Relaxed structures from a DFT study of Si on Zr's site next to interstitial O in ZrO2 (P21/c)

They can include metastable forms and reference structures, such as a clean host or a free molecule. Learned potentials proposed many of the starting structures, and made any amorphous part.

A periodic cell (O97SiZr47, charge -2), relaxed in DD-r2SCAN (20.6% exact exchange):
145
Lattice="-4.2734 -10.3983 -5.2344 4.2734 -10.3983 5.2344 -11.1317 5.1992 5.2344" pbc="T T T"
Zr -3.397 -10.201 -3.735
O -4.894 -9.036 -2.761
O -4.46 -11.71 -2.485
O -4.544 -6.505 -2.522
O -2.555 -14.656 -1.804
O -7.736 -9.504 -1.832
O -2.605 -9.52 -1.795
O -2.56 -4.428 -1.778
Zr -6.003 -10.569 -1.502
Zr -6.027 -5.391 -1.538
Zr -3.517 -7.837 -1.227
Zr -3.781 -13.208 -1.077
Zr -8.918 -8.003 -1.092
O -2.061 -17.301 -0.798
O -7.213 -12.101 -0.789
O -2.08 -12.11 -0.792
O -12.356 -6.965 -0.82
O -7.196 -6.905 -0.795
O -0.301 -19.561 -0.156
O -1.798 -7.036 -0.19
O -0.219 -14.368 -0.114
O -5.363 -14.329 -0.065
O -10.49 -9.131 -0.132
O -5.368 -9.138 -0.109
O -10.512 -3.963 -0.092
O -5.359 -3.941 -0.101
O -0.277 -3.924 -0.054
O -4.915 -11.673 0.139
O -10.044 -6.471 0.127
O -4.798 -6.452 0.09
O -13.368 -3.52 0.737
O -3.04 -13.872 0.821
O -8.174 -8.654 0.809
O -3.016 -3.554 0.774
O -8.17 -3.486 0.799
O -3.149 -8.654 0.863
Zr -1.327 -17.968 1.096
Zr -6.502 -12.756 1.143
Zr -1.301 -12.802 1.115
Zr -11.615 -7.592 1.093
Zr -6.416 -7.603 1.075
Zr -6.464 -2.386 1.097
Zr -1.329 -2.395 1.116
Zr -11.736 -2.34 1.088
Si -1.926 -7.696 1.327
Zr 0.864 -10.105 1.438
Zr 1.197 -15.552 1.522
Zr -9.358 -10.167 1.518
Zr -9.372 -4.972 1.523
Zr -4.234 -4.997 1.539
Zr 0.901 -5.009 1.546
Zr -4.212 0.222 1.482
Zr -4.244 -15.36 1.56
Zr -4.329 -10.221 1.555
O -2.551 -16.475 1.813
O -2.542 -11.265 1.812
O -7.64 -11.212 1.821
O -12.786 -6.066 1.788
O -7.627 -6.083 1.802
O -7.65 -0.874 1.797
O -2.508 -0.872 1.799
O -2.543 -6.347 2.03
O -0.895 -8.641 2.237
O -5.834 -14.26 2.533
O -0.629 -14.226 2.535
O -5.841 -9.057 2.543
O -10.935 -9.049 2.49
O -5.767 -3.88 2.486
O -10.921 -3.843 2.475
O -0.687 -3.819 2.543
O -5.775 1.321 2.475
O -13.195 -1.637 2.642
O -10.434 -11.731 2.721
O -0.222 -11.645 2.719
O -10.461 -6.536 2.739
O -5.317 -6.537 2.729
O -10.532 -1.319 2.691
O -5.316 -1.348 2.718
O -5.35 -16.934 2.767
O -5.353 -11.727 2.761
O -0.067 -6.307 2.919
O -8.719 -14.872 3.433
O -3.488 -14.698 3.427
O -3.499 -9.504 3.422
O 1.491 -9.484 3.361
O -8.592 -4.331 3.41
O -3.439 -4.31 3.388
O -8.62 0.863 3.425
O -8.684 -9.538 3.474
Zr -6.926 -15.82 3.739
Zr -11.999 -10.592 3.721
Zr -1.824 -10.642 3.713
Zr -12.008 -5.415 3.702
Zr -6.914 -5.433 3.704
Zr -6.89 -0.216 3.692
Zr -1.725 -5.414 3.796
Zr -7.038 -10.65 3.877
Zr -11.944 -0.33 3.871
Zr -9.814 -13.259 4.077
Zr 0.483 -13.254 4.097
Zr 0.456 -7.903 4.118
Zr -9.802 -2.799 4.134
Zr -4.643 -2.811 4.134
Zr -4.727 -13.206 4.164
O -7.946 -12.458 4.164
Zr -9.834 -7.996 4.177
Zr -4.684 -8.019 4.165
Zr -9.825 2.365 4.157
O -2.952 -12.117 4.434
O 2.167 -12.123 4.394
O -8.075 -6.957 4.43
O -7.987 -1.774 4.37
O -2.98 -6.888 4.519
O -1.088 -9.131 5.034
O -11.224 -4.04 5.013
O -6.203 -3.944 5.096
O -6.221 -9.103 5.165
O -10.556 -1.122 5.238
O -10.847 -11.726 5.347
O -0.619 -11.682 5.341
O -5.721 -1.247 5.34
O -5.718 -11.699 5.364
O -10.912 -6.486 5.354
O -5.781 -6.471 5.361
O -0.652 -6.468 5.417
O -10.927 3.925 5.35
O -8.13 -10.805 5.933
O 1.213 -8.653 6.018
O -9.017 -3.437 6.027
O -9.062 1.739 6.042
O -3.912 -8.707 6.052
O -3.921 -3.477 6.061
O -9.176 -8.493 6.176
Zr -7.311 -2.359 6.302
Zr -7.375 -7.596 6.364
Zr -2.22 -7.593 6.353
Zr -5.115 -5.014 6.746
Zr -5.145 -10.2 6.766
O -8.527 -5.968 6.987
O -8.456 -0.848 7.046
O -3.387 -6.087 7.059
O -6.687 -3.854 7.707
O -6.684 -9.078 7.803
O -6.27 -6.547 7.973
Zr -7.839 -5.395 8.912

A periodic cell (O97SiZr47, charge +1, net moment 1 μB), relaxed in r2SCAN:
145
Lattice="-4.2817 -10.4501 -5.2588 4.2817 -10.4501 5.2588 -11.1779 5.2251 5.2588" pbc="T T T"
Zr -3.369 -10.227 -3.728
O -4.945 -9.107 -2.74
O -4.473 -11.788 -2.491
O -4.486 -6.556 -2.478
O -2.595 -4.308 -1.852
O -2.636 -14.813 -1.818
O -7.775 -9.553 -1.793
O -2.603 -9.553 -1.823
Zr -6.048 -10.665 -1.501
Zr -6.068 -5.436 -1.516
Zr -3.819 -13.284 -1.1
Zr -3.831 -8.065 -1.083
Zr -8.96 -8.043 -1.094
O -2.107 -17.413 -0.784
O -7.251 -12.175 -0.799
O -2.074 -12.193 -0.818
O -12.384 -6.962 -0.791
O -2.109 -6.936 -0.798
O -7.266 -6.914 -0.747
O -0.221 -19.632 -0.14
O -5.405 -14.405 -0.12
O -0.283 -14.438 -0.116
O -10.523 -9.197 -0.113
O -5.412 -9.166 -0.09
O -0.214 -9.193 -0.134
O -0.231 -3.971 -0.105
O -10.557 -3.949 -0.133
O -5.374 -3.946 -0.149
O -4.923 -11.718 0.128
O -10.054 -6.479 0.123
O -4.929 -6.511 0.199
O -8.221 -3.463 0.728
O -3.07 -13.942 0.811
O -3.044 -8.732 0.789
O -13.349 -3.506 0.797
O -3.051 -3.499 0.777
O -8.255 -8.636 0.89
Zr -6.506 -2.34 1.026
Zr -1.332 -18.069 1.117
Zr -6.511 -12.841 1.09
Zr -1.36 -12.829 1.117
Zr -11.63 -7.61 1.102
Zr -1.328 -7.631 1.094
Zr -11.641 -2.392 1.099
Zr -1.337 -2.381 1.12
Zr -6.547 -7.541 1.193
Zr -4.258 -15.46 1.521
Zr 0.906 -15.453 1.527
Zr 0.922 -10.254 1.517
Zr -9.411 -10.25 1.523
Zr -4.274 -10.19 1.541
Zr -9.401 -4.964 1.475
Zr -4.217 -4.998 1.504
Zr 0.891 -5.009 1.531
Zr -4.244 0.221 1.529
O -2.538 -16.575 1.837
O -7.681 -11.301 1.796
O -2.545 -11.309 1.799
O -12.803 -6.099 1.825
O -2.553 -6.142 1.833
O -7.687 -0.893 1.821
O -2.534 -0.889 1.849
O -7.564 -5.859 1.861
O -5.894 -3.859 2.424
O -5.839 -14.323 2.498
O -0.668 -14.325 2.5
O -11.025 -9.125 2.514
O -0.66 -9.109 2.493
O -5.823 -8.995 2.54
O -10.894 -3.894 2.521
O -0.672 -3.882 2.511
O -5.818 1.34 2.508
O -10.517 -11.808 2.741
O -5.381 -11.758 2.739
O -0.211 -11.78 2.729
O -0.212 -6.569 2.743
O -5.349 -1.352 2.724
O -10.507 -1.345 2.747
O -5.348 -17.019 2.751
O -10.447 -6.575 2.757
O -5.518 -6.288 2.959
Si -6.841 -5.008 3.299
O -8.399 -4.159 3.296
O -8.667 -14.817 3.415
O -3.497 -14.78 3.416
O -3.51 -9.515 3.424
O 1.681 -9.541 3.392
O -3.466 -4.285 3.371
O -8.631 0.894 3.425
O -8.72 -9.632 3.455
Zr -6.937 -15.893 3.721
Zr -12.106 -10.716 3.742
Zr -6.945 -10.67 3.745
Zr -1.799 -10.62 3.703
Zr -12.073 -5.45 3.735
Zr -1.775 -5.446 3.732
Zr -12.08 -0.237 3.742
Zr -6.909 -0.216 3.721
O -7.896 -7.35 4.031
Zr -9.828 -13.308 4.125
Zr -4.704 -13.267 4.117
Zr 0.468 -13.267 4.132
Zr -9.975 -8.147 4.131
Zr 0.464 -8.066 4.15
Zr -9.802 -2.829 4.145
Zr -4.676 -2.845 4.127
Zr -4.757 -7.968 4.199
Zr -9.824 2.382 4.191
O -8.11 -12.196 4.438
O -2.979 -12.146 4.407
O -7.829 -6.066 4.422
O 2.182 -12.151 4.475
O -3.005 -6.906 4.467
O -8.134 -1.678 4.474
O -6.214 -4.211 4.823
O -1.105 -9.162 5.129
O -6.296 -9.227 5.166
O -10.94 -11.731 5.387
O -5.789 -11.732 5.371
O -0.638 -11.693 5.351
O -10.913 -6.526 5.358
O -0.639 -6.497 5.37
O -10.926 -1.293 5.372
O -5.797 -1.321 5.369
O -10.937 3.948 5.419
O -5.718 -6.731 5.622
O -3.9 -8.77 6.034
O -9.101 -8.704 6.009
O -9.041 -3.56 5.993
O -3.997 -3.494 6.045
O 1.239 -8.744 6.057
O -9.064 1.712 6.083
Zr -2.21 -7.628 6.354
Zr -7.386 -2.39 6.35
Zr -7.328 -7.688 6.472
Zr -5.138 -5.077 6.72
Zr -5.107 -10.239 6.774
O -8.548 -11.331 7.074
O -8.57 -6.18 7.095
O -3.392 -6.116 7.086
O -8.582 -0.947 7.102
O -6.689 -3.91 7.671
O -6.686 -9.117 7.8
O -6.247 -6.578 8.092
Zr -7.798 -5.451 9.002

A periodic cell (O97SiZr47), relaxed in r2SCAN:
145
Lattice="-4.2817 -10.4501 -5.2588 4.2817 -10.4501 5.2588 -11.1779 5.2251 5.2588" pbc="T T T"
Zr -3.395 -10.231 -3.762
O -4.962 -9.105 -2.755
O -4.478 -11.758 -2.507
O -4.476 -6.586 -2.487
O -2.603 -9.531 -1.923
O -2.54 -14.707 -1.844
O -7.773 -9.558 -1.835
O -2.667 -4.438 -1.702
Zr -6.068 -10.679 -1.536
Zr -6.051 -5.449 -1.526
Zr -3.807 -13.292 -1.115
Zr -8.962 -8.055 -1.107
Zr -3.829 -8.101 -1.131
O -2.053 -17.407 -0.809
O -7.249 -12.2 -0.832
O -2.119 -12.127 -0.776
O -7.222 -6.954 -0.798
O -12.42 -6.944 -0.8
O -1.961 -7.208 -0.58
O -0.253 -19.626 -0.132
O -5.388 -14.448 -0.132
O -0.223 -14.388 -0.115
O -10.528 -9.181 -0.132
O -5.352 -9.185 -0.117
O -0.355 -9.119 -0.103
O -10.547 -3.958 -0.111
O -5.409 -3.966 -0.111
O -0.275 -3.947 -0.097
O -4.945 -11.751 0.125
O -10.07 -6.501 0.124
O -4.855 -6.522 0.138
O -2.931 -9.076 0.644
O -3.048 -13.972 0.791
O -8.191 -8.735 0.799
Si -1.527 -8.218 0.83
O -13.353 -3.529 0.767
O -8.214 -3.501 0.816
O -3.125 -3.404 0.849
Zr -1.339 -18.061 1.096
Zr -6.509 -12.873 1.097
Zr -1.334 -12.842 1.097
Zr -11.658 -7.643 1.091
Zr -6.481 -7.621 1.114
Zr -11.653 -2.397 1.122
Zr -6.501 -2.368 1.113
Zr -1.334 -2.386 1.114
Zr -4.253 -15.46 1.524
Zr -9.395 -10.237 1.521
Zr 0.901 -10.203 1.507
O -2.234 -5.666 1.508
Zr 0.865 -5.053 1.527
Zr -9.406 -5.01 1.539
Zr -4.3 -4.965 1.498
Zr -4.242 0.244 1.486
Zr 0.92 -15.475 1.568
Zr -4.295 -10.312 1.551
O -2.518 -16.551 1.829
O -7.679 -11.355 1.829
O -12.854 -6.141 1.822
O -7.679 -6.121 1.827
O -7.693 -0.882 1.829
O -2.514 -0.843 1.797
O -2.59 -11.439 1.889
O -2.255 -7.056 1.927
O -0.761 -8.978 2.271
O -5.824 -14.338 2.51
O -0.651 -14.324 2.518
O -10.953 -9.112 2.501
O -5.83 -9.115 2.508
O -10.976 -3.884 2.526
O -5.846 -3.876 2.507
O -0.649 -3.805 2.538
O -5.814 1.342 2.485
O -10.483 -11.793 2.746
O -0.21 -11.757 2.735
O -10.517 -6.582 2.745
O -5.335 -6.558 2.739
O -10.512 -1.34 2.741
O -5.343 -1.341 2.734
O -5.354 -17.014 2.766
O -5.363 -11.808 2.766
O 0.002 -6.359 2.937
O -8.641 -14.761 3.414
O -3.484 -14.782 3.439
O -8.64 -9.56 3.439
O 1.578 -9.567 3.416
O -3.487 -9.538 3.389
O -3.507 -4.381 3.398
O -8.632 0.897 3.424
O -8.662 -4.364 3.454
Zr -6.937 -15.904 3.745
Zr -1.796 -10.677 3.722
Zr -12.07 -10.649 3.723
Zr -12.102 -5.463 3.687
Zr -6.942 -5.453 3.746
Zr -1.729 -5.465 3.695
Zr -6.909 -0.216 3.721
Zr -6.933 -10.67 3.751
Zr -12.09 -0.305 3.868
Zr 0.461 -7.977 4.113
Zr -4.685 -2.856 4.133
Zr -9.846 -13.279 4.153
Zr -4.692 -13.295 4.17
Zr 0.468 -13.272 4.159
Zr -9.839 -8.061 4.16
Zr -4.669 -8.046 4.158
Zr -9.834 -2.776 4.162
Zr -9.858 2.369 4.168
O 2.184 -12.191 4.421
O -8.076 -1.754 4.417
O -8.145 -12.138 4.498
O -2.991 -12.144 4.484
O -8.121 -6.97 4.467
O -3.008 -6.884 4.505
O -1.101 -9.165 5.063
O -6.259 -3.966 5.136
O -6.265 -9.178 5.151
O -10.794 -1.235 5.329
O -10.924 -11.708 5.401
O -5.8 -11.724 5.39
O -0.646 -11.713 5.362
O -10.943 -6.453 5.358
O -5.797 -6.504 5.386
O -0.646 -6.521 5.418
O -5.772 -1.273 5.372
O -10.961 3.956 5.364
O -3.921 -8.747 6.042
O 1.212 -8.689 6.05
O -9.09 -3.496 6.041
O -3.928 -3.524 6.039
O -9.086 1.71 6.042
O -9.078 -8.746 6.108
Zr -7.359 -7.628 6.386
Zr -2.221 -7.606 6.363
Zr -7.354 -2.383 6.356
Zr -5.142 -10.226 6.798
Zr -5.133 -5.013 6.785
O -8.561 -6.097 7.071
O -3.421 -6.129 7.114
O -8.519 -0.874 7.068
O -8.607 -11.431 7.224
O -6.718 -9.129 7.803
O -6.714 -3.884 7.764
O -6.241 -6.569 8.012
Zr -7.824 -5.439 8.977

A periodic cell (O97SiZr47, charge -2), relaxed in r2SCAN:
145
Lattice="-4.2817 -10.4501 -5.2588 4.2817 -10.4501 5.2588 -11.1779 5.2251 5.2588" pbc="T T T"
Zr -3.408 -10.249 -3.755
O -4.912 -9.08 -2.775
O -4.469 -11.769 -2.496
O -4.557 -6.538 -2.531
O -2.561 -14.732 -1.807
O -7.761 -9.555 -1.837
O -2.612 -9.569 -1.799
O -2.568 -4.452 -1.782
Zr -6.021 -10.626 -1.508
Zr -6.047 -5.422 -1.542
Zr -3.531 -7.881 -1.232
Zr -3.794 -13.278 -1.084
Zr -8.95 -8.048 -1.099
O -2.068 -17.39 -0.807
O -7.237 -12.163 -0.797
O -2.085 -12.173 -0.799
O -12.399 -7.003 -0.828
O -7.221 -6.942 -0.804
O -0.306 -19.66 -0.158
O -1.801 -7.077 -0.196
O -5.384 -14.4 -0.066
O -0.221 -14.442 -0.113
O -10.531 -9.177 -0.133
O -5.388 -9.183 -0.113
O -10.555 -3.982 -0.094
O -5.382 -3.961 -0.103
O -0.281 -3.945 -0.055
O -4.929 -11.73 0.14
O -10.077 -6.501 0.129
O -4.815 -6.483 0.092
O -13.415 -3.538 0.742
O -3.053 -13.937 0.831
O -8.204 -8.696 0.816
O -3.027 -3.569 0.782
O -8.2 -3.501 0.807
O -3.165 -8.692 0.872
Zr -1.333 -18.053 1.104
Zr -1.304 -12.861 1.124
Zr -6.525 -12.815 1.149
Zr -11.657 -7.625 1.101
Zr -6.438 -7.636 1.082
Zr -6.486 -2.393 1.105
Zr -1.333 -2.403 1.123
Zr -11.779 -2.35 1.093
Si -1.933 -7.729 1.333
Zr 0.865 -10.152 1.446
Zr 1.2 -15.628 1.529
Zr -9.396 -10.212 1.523
Zr -9.409 -4.993 1.529
Zr -4.253 -5.017 1.544
Zr -4.231 0.228 1.485
Zr -4.262 -15.431 1.565
Zr -4.348 -10.269 1.56
Zr 0.899 -5.03 1.551
O -2.562 -16.552 1.816
O -7.671 -11.267 1.826
O -2.552 -11.317 1.816
O -12.834 -6.093 1.793
O -7.656 -6.112 1.807
O -7.679 -0.876 1.801
O -2.519 -0.873 1.802
O -2.551 -6.37 2.033
O -0.897 -8.679 2.248
O -5.863 -14.33 2.544
O -0.639 -14.297 2.545
O -10.981 -9.093 2.501
O -10.965 -3.861 2.487
O -5.794 -3.899 2.496
O -5.802 1.327 2.486
O -5.869 -9.103 2.553
O -0.696 -3.837 2.555
O -10.472 -11.789 2.735
O -0.223 -11.706 2.733
O -5.336 -6.572 2.743
O -13.245 -1.647 2.651
O -5.335 -1.357 2.732
O -10.568 -1.327 2.704
O -5.369 -17.019 2.781
O -5.372 -11.785 2.774
O -10.499 -6.569 2.753
O -0.066 -6.336 2.933
O -3.507 -14.774 3.448
O -3.517 -9.556 3.443
O 1.493 -9.534 3.381
O -8.626 -4.355 3.43
O -3.456 -4.333 3.408
O -8.655 0.863 3.446
O -8.752 -14.947 3.452
O -8.718 -9.586 3.492
Zr -1.833 -10.701 3.733
Zr -12.045 -10.649 3.741
Zr -6.941 -5.465 3.724
Zr -12.055 -5.447 3.721
Zr -6.917 -0.221 3.711
Zr -6.953 -15.904 3.758
Zr -1.734 -5.446 3.816
Zr -7.065 -10.705 3.893
Zr -11.988 -0.337 3.888
Zr -9.858 -13.329 4.094
Zr 0.478 -13.325 4.114
Zr 0.449 -7.946 4.133
Zr -4.753 -13.276 4.181
O -7.984 -12.517 4.182
Zr -4.707 -8.063 4.182
Zr -9.877 -8.04 4.195
Zr -9.844 -2.818 4.151
Zr -4.666 -2.83 4.151
Zr -9.867 2.371 4.175
O 2.168 -12.187 4.409
O -8.11 -6.994 4.448
O -8.023 -1.785 4.387
O -2.969 -12.182 4.45
O -2.994 -6.927 4.535
O -11.274 -4.059 5.037
O -1.101 -9.178 5.057
O -6.235 -3.964 5.118
O -6.253 -9.148 5.187
O -10.597 -1.129 5.266
O -10.891 -11.785 5.374
O -5.742 -11.756 5.389
O -0.626 -11.74 5.367
O -10.954 -6.518 5.381
O -5.804 -6.503 5.387
O -0.657 -6.5 5.443
O -5.745 -1.252 5.367
O -10.97 3.945 5.375
O -8.167 -10.857 5.961
O 1.208 -8.693 6.049
O -3.935 -8.747 6.085
O -9.058 -3.451 6.059
O -3.943 -3.492 6.092
O -9.102 1.751 6.075
O -9.214 -8.534 6.208
Zr -7.344 -2.365 6.334
Zr -7.407 -7.629 6.396
Zr -2.234 -7.627 6.385
Zr -5.174 -10.247 6.795
Zr -5.144 -5.033 6.775
O -8.565 -5.994 7.014
O -3.408 -6.114 7.087
O -8.496 -0.849 7.074
O -6.724 -3.872 7.741
O -6.721 -9.123 7.838
O -6.299 -6.58 8.012
Zr -7.877 -5.427 8.957
